Relaxed surfaces of NbCuO3 (R3c)

Miller indices refer to the conventional cell with roughly a = 5.2 Å, c = 13.8 Å. A slab's termination, or an adsorbate's site, needn't be the most stable one. Unless it was free, the lattice is the bulk crystal's, which may come from another functional.

A (10-11) slab (12 Cu, 12 Nb and 36 O atoms), relaxed in r2SCAN+U with the first 24 atoms held:
60
Lattice="5.2374 0 0 0 9.8811 0 0 0 27.7678" pbc="T T F"
O 0.597 1.437 11.741
Cu 2.619 1.513 11.708
O 3.215 6.378 11.741
Cu 0 6.453 11.708
O 1.615 4.061 12.221
O 4.234 9.002 12.221
Nb 0 3.195 12.756
Nb 2.619 8.135 12.756
O 3.637 1.969 13.396
O 1.018 6.909 13.396
O 4.641 4.601 13.901
Cu 2.619 4.677 13.867
O 2.022 9.542 13.901
Cu 0 9.617 13.867
O 1.004 2.285 14.38
O 3.622 7.226 14.38
Nb 2.619 1.419 14.915
Nb 0 6.359 14.915
O 4.219 0.193 15.555
O 1.6 5.133 15.555
Cu 0 2.901 16.026
Cu 2.619 7.841 16.026
O 3.215 2.825 16.06
O 0.597 7.766 16.06
Cu 1.783 8.605 7.237
O 2.911 0.191 7.343
O 0.672 7.132 7.29
Cu 4.831 9.846 7.661
O 4.007 2.689 7.796
Nb 2.798 1.637 8.621
Cu 0.285 3.19 8.701
Nb 5.1 6.704 8.868
O 0.884 0.646 9.035
O 3.633 5.511 8.989
O 1.942 3.324 9.514
O 4.545 8.306 9.555
O 3.64 0.957 10.139
O 1.079 5.943 10.078
Nb 2.735 4.845 10.616
Nb 0.159 9.842 10.67
O 4.203 3.753 11.188
O 1.581 8.682 11.215
O 1.589 0.515 16.45
O 4.17 5.498 16.491
Nb 0.108 9.47 17.045
Nb 2.641 4.666 17.163
O 3.623 8.347 17.619
O 1.066 3.366 17.673
O 4.559 1.016 18.176
O 1.874 6.037 18.252
O 3.607 3.829 18.75
O 0.876 8.667 18.717
Nb 5.063 2.667 18.871
Cu 0.186 6.208 19.065
Nb 2.759 7.829 19.168
O 3.882 6.67 19.991
Cu 4.877 9.377 20.083
O 2.951 9.288 20.402
Cu 1.774 0.84 20.513
O 0.599 2.26 20.476

A (11-20) slab (10 Cu, 10 Nb and 30 O atoms), relaxed in r2SCAN+U with the first 16 atoms held:
50
Lattice="5.5916 0 0 0.686 7.6306 0 0 0 27.2918" pbc="T T F"
O 5.628 1.831 11.624
O 4.129 4.162 12.031
O 2.235 7.108 12.046
O 1.333 4.162 12.642
O 5.031 7.108 12.627
O 2.832 1.831 13.049
Nb 2.823 0.017 13.646
Cu 5.702 1.868 13.646
Nb 3.166 3.833 13.646
Cu 6.045 5.683 13.646
O 3.175 5.646 14.243
O 0.99 0.347 14.649
O 4.688 3.293 14.664
O 1.892 3.293 15.246
O 3.786 0.347 15.261
O 5.971 5.646 15.668
O 1.993 4.341 7.163
Cu 0.681 5.639 7.264
O 4.95 6.92 7.4
O 2.804 1.744 7.93
Nb 2.94 3.565 8.49
Nb 3.665 7.418 8.552
Cu 5.735 1.868 8.699
O 3.197 5.639 9.074
O 4.822 3.463 9.217
O 0.968 0.244 9.301
O 3.85 0.371 10.099
O 1.901 3.284 10.066
O 5.984 5.676 10.518
Nb 0.083 0.04 10.985
Nb 5.842 3.935 11.026
Cu 3.164 5.645 11.039
Cu 2.862 1.827 11.069
Cu 3.205 5.643 16.223
Nb 5.499 0.12 16.266
Cu 2.821 1.83 16.253
Nb 0.426 3.855 16.307
O 5.641 1.861 16.773
O 4.193 4.187 17.193
O 2.244 7.099 17.226
O 1.311 4.06 17.991
O 5.165 7.278 18.075
O 2.854 1.824 18.218
Cu 6.078 5.683 18.593
Nb 3.322 3.603 18.74
Nb 3.283 7.38 18.801
O 3.147 5.559 19.362
O 4.607 3.104 19.892
Cu 0.338 1.824 20.027
O 1.65 0.526 20.129

A (10-11) slab (6 Cu, 6 Nb and 18 O atoms), relaxed in r2SCAN+U with the first 13 atoms held:
30
Lattice="5.2374 0 0 -2.6187 4.9405 0 0 0 27.2547" pbc="T T F"
O 0.597 1.437 11.228
Cu 2.619 1.513 11.195
O 1.615 4.061 11.708
Nb 0 3.195 12.242
O 3.637 1.969 12.883
O -0.597 4.601 13.388
Cu 2.619 4.677 13.354
O 1.004 2.285 13.867
Nb 2.619 1.419 14.402
O 4.219 0.193 15.042
O 3.215 2.825 15.547
Cu 0 2.901 15.513
O 1.615 0.509 16.026
O 3.675 2.307 7.213
Cu -0.152 3.266 8.189
O 1.145 0.433 8.492
Nb 2.484 1.827 8.463
O 1.648 3.467 8.966
O 3.698 1.045 9.663
Nb -2.514 4.876 10.18
O -1.073 3.7 10.647
Nb 2.622 4.732 16.65
O 0.966 3.533 17.134
O -0.487 1.239 17.61
O 3.331 3.594 18.361
Nb -0.034 3.297 18.69
Cu 2.59 1.853 19.103
O 0.366 4.874 19.596
Cu 4.647 0.743 19.889
O 0.739 2.059 19.881

A (02-21) slab (20 Cu, 20 Nb and 60 O atoms), relaxed in r2SCAN+U with the first 36 atoms held:
100
Lattice="5.2374 0 0 0 19.0555 0 0 0 25.9802" pbc="T T F"
O 4.234 7.292 11.246
O 1.615 16.82 11.246
O 1.018 4.895 11.345
Nb 2.619 6.278 11.33
O 3.637 14.422 11.345
Nb 0 15.805 11.33
O 3.215 0.047 11.868
Cu 0 0.129 11.873
O 0.597 9.574 11.868
Cu 2.619 9.657 11.873
Nb 0 3.716 12.449
O 3.622 4.731 12.366
Nb 2.619 13.244 12.449
O 1.004 14.258 12.366
O 1.6 2.333 12.465
O 4.219 11.86 12.465
O 2.022 7.013 12.988
Cu 0 7.095 12.992
O 4.641 16.54 12.988
Cu 2.619 16.623 12.992
O 4.234 2.169 13.485
O 1.615 11.696 13.485
Nb 2.619 1.154 13.569
O 3.637 9.299 13.584
Nb 0 10.682 13.569
O 1.018 18.826 13.584
O 0.597 4.451 14.107
Cu 2.619 4.533 14.112
O 3.215 13.978 14.107
Cu 0 14.061 14.112
O 1.004 9.135 14.605
O 3.622 18.662 14.605
O 4.219 6.737 14.704
Nb 2.619 8.12 14.688
O 1.6 16.264 14.704
Nb 0 17.648 14.688
O 1.976 5.169 7.001
O 4.367 14.794 7.141
Cu 4.147 9.074 7.441
O 3.2 10.615 7.428
Cu 0.805 6.46 7.636
Cu 3.222 16.097 7.738
O 4.269 2.978 7.879
O 1.492 12.7 7.866
Nb 2.76 4.084 8.236
O 4.861 7.663 8.417
Nb 5.23 13.725 8.353
O 2.107 17.354 8.514
Cu 0.209 16.989 8.604
Cu 2.898 7.369 8.668
O 1.526 2.8 8.863
Nb 2.437 11.333 8.905
O 3.757 0.458 9.062
O 1.015 10.053 9.155
O 4.103 12.516 9.194
Nb 5.032 1.785 9.28
O 3.199 5.179 9.628
O 0.626 14.875 9.636
O 1.051 0.441 10.065
O 3.637 9.838 10.113
O 1.651 7.468 10.213
Nb 5.2 8.819 10.184
O 4.251 17.055 10.234
Nb 2.595 18.246 10.151
Cu 2.388 2.657 10.7
O 4.441 2.66 10.765
Cu 0.08 12.137 10.775
O 2.038 12.108 10.825
O 2.024 1.939 15.199
Cu 0.051 2.062 15.209
O 4.398 11.447 15.243
Cu 2.312 11.682 15.31
O 1.652 6.634 15.75
Nb 5.195 5.523 15.777
O 4.254 16.11 15.751
O 3.683 4.256 15.905
Nb 2.599 15.125 15.852
O 1.059 13.674 15.97
O 3.277 8.939 16.356
O 0.715 18.303 16.369
Nb 5.024 12.401 16.725
O 4.17 1.636 16.861
O 1.088 4.123 16.914
O 3.742 13.659 16.953
O 1.528 11.291 17.141
Nb 2.593 2.983 17.152
Cu 2.902 6.48 17.232
Cu 0.232 16.092 17.296
O 2.143 15.911 17.525
O 4.826 6.373 17.555
Nb 0.117 0.467 17.666
Nb 2.776 10.045 17.758
O 1.576 1.516 18.142
O 4.263 11.154 18.133
Cu 0.813 7.598 18.295
Cu 3.321 17.156 18.293
Cu 5.057 4.412 18.429
O 3.331 3.661 18.631
O 1.988 8.906 18.935
O 4.506 18.446 18.879

A (10-10) slab (14 Cu, 14 Nb and 42 O atoms), relaxed in r2SCAN+U with the first 30 atoms held:
70
Lattice="5.2374 0 0 0 14.1105 0 0 0 24.3298" pbc="T T F"
O 1.615 3.372 10.414
O 3.622 10.428 10.414
Nb 0 2.384 10.657
O 3.215 5.724 10.666
Cu 0 5.806 10.657
Nb 0 9.439 10.657
O 2.022 12.779 10.666
Cu 0 12.862 10.657
O 3.637 1.021 10.892
O 1.6 8.076 10.892
O 1.004 1.021 11.926
O 4.234 8.076 11.926
Nb 2.619 0.032 12.169
O 4.641 3.372 12.178
Cu 2.619 3.455 12.169
Nb 2.619 7.087 12.169
O 0.597 10.428 12.178
Cu 2.619 10.51 12.169
O 1.018 5.724 12.404
O 4.219 12.779 12.404
O 3.622 5.724 13.438
O 1.615 12.779 13.438
O 3.215 1.021 13.69
Cu 0 1.103 13.681
Nb 0 4.736 13.681
O 2.022 8.076 13.69
Cu 0 8.158 13.681
Nb 0 11.791 13.681
O 1.6 3.372 13.916
O 3.637 10.428 13.916
O 4.771 0.996 6.648
O 0.466 8.051 6.648
Cu 0.808 2.385 6.979
Cu 4.43 9.44 6.979
Cu 3.409 2.219 7.079
Cu 1.828 9.274 7.079
O 2.133 3.48 7.626
O 3.105 10.536 7.626
O 3.646 5.781 7.775
O 1.592 12.836 7.775
Nb 5.093 6.885 8.041
Nb 0.145 13.94 8.041
O 1.101 5.783 8.891
O 4.137 12.839 8.891
Nb 2.721 4.555 9.147
Nb 2.517 11.61 9.147
O 0.68 1.064 9.252
O 4.557 8.12 9.252
O 4.281 3.425 9.365
O 0.957 10.481 9.365
O 4.302 3.391 14.974
O 0.935 10.446 14.974
Nb 2.649 2.445 15.245
O 0.707 5.685 15.218
Nb 2.588 9.5 15.245
O 4.531 12.74 15.218
O 1.084 1.106 15.451
O 4.153 8.161 15.451
Nb 5.092 0.024 16.349
Nb 0.145 7.08 16.349
Cu 0.263 3.721 16.53
Cu 4.975 10.776 16.53
O 3.655 1.136 16.609
O 1.583 8.191 16.609
O 2.181 3.533 16.732
O 3.057 10.588 16.732
Cu 3.368 4.851 17.343
Cu 1.869 11.906 17.343
O 4.588 6.182 17.741
O 0.649 13.237 17.741
